Relaxed structures: Cmcm CaSO4(010) on Fd-3m C(100)

1 cell of CaSO4(010) on 8 of C(100), with [001] along [001]; the film is strained by +2.5% and +2.1% in the plane and −0.9% along its normal. The learned potential PET-MAD placed the film on the substrate, for up to three pairs of terminations. DFT then relaxed up to 6 Å on each side of the interface, with the rest of the substrate held and the rest of the film rigid, and the same atoms of each slab alone.

The strained slab of Cmcm CaSO4(010) alone (12 Ca, 48 O and 12 S atoms), relaxed in r2SCAN+rVV10:
72
Lattice="5.0329 5.0329 0 -5.0329 5.0329 0 0 0 32" pbc="T T F"
O 1.559 4.868 6.918
O -1.731 8.155 6.914
S 2.432 3.995 7.71
Ca -0.083 6.513 7.773
O -1.739 4.845 7.928
O 1.567 8.181 7.927
O 1.583 3.143 8.619
O 3.284 4.845 8.618
S -2.601 3.995 8.762
Ca -0.084 1.479 9.055
O -1.762 3.141 9.665
O -3.44 4.849 9.668
O 0.757 5.665 9.941
O -0.926 7.358 9.941
Ca 2.432 3.996 10.754
S -0.084 6.512 10.816
O 0.72 2.352 11.111
O 4.141 5.641 11.11
O -0.929 5.676 11.7
O 0.761 7.347 11.699
Ca -2.602 3.999 11.947
S -0.086 1.48 12
O -0.974 2.282 12.86
O -4.231 5.712 12.862
O 1.543 4.794 13.015
O -1.712 8.23 13.012
S 2.433 3.996 13.883
Ca -0.084 6.513 13.863
O -1.809 4.879 14.171
O 1.636 8.148 14.171
O 1.637 3.113 14.764
O 3.227 4.879 14.762
Ca -0.085 1.482 15.072
S -2.602 3.997 15.053
O -1.715 3.196 15.924
O -3.491 4.798 15.922
O 0.804 5.714 16.075
O -0.973 7.311 16.077
Ca 2.432 3.997 16.925
S -0.084 6.512 16.945
O 0.708 2.363 17.233
O 4.153 5.631 17.233
O -0.879 5.63 17.826
O 0.711 7.395 17.824
S -0.086 1.48 18.115
Ca -2.602 3.998 18.134
O -0.974 2.282 18.984
O -4.231 5.712 18.986
O 1.543 4.794 19.139
O -1.712 8.23 19.137
S 2.432 3.996 19.999
Ca -0.083 6.513 20.052
O -1.757 4.832 20.298
O 1.583 8.196 20.297
O 1.63 3.121 20.889
O 3.237 4.869 20.889
Ca -0.085 1.481 21.246
S -2.604 3.998 21.182
O -1.765 3.149 22.056
O -3.443 4.847 22.056
O 0.756 5.662 22.331
O -0.925 7.366 22.333
Ca 2.432 3.997 22.945
S -0.085 6.513 23.236
O 0.76 2.337 23.381
O 4.099 5.661 23.38
O -0.946 5.661 24.07
O 0.777 7.363 24.072
Ca -2.601 3.999 24.225
S -0.086 1.481 24.289
O -0.962 2.348 25.086
O -4.243 5.644 25.082
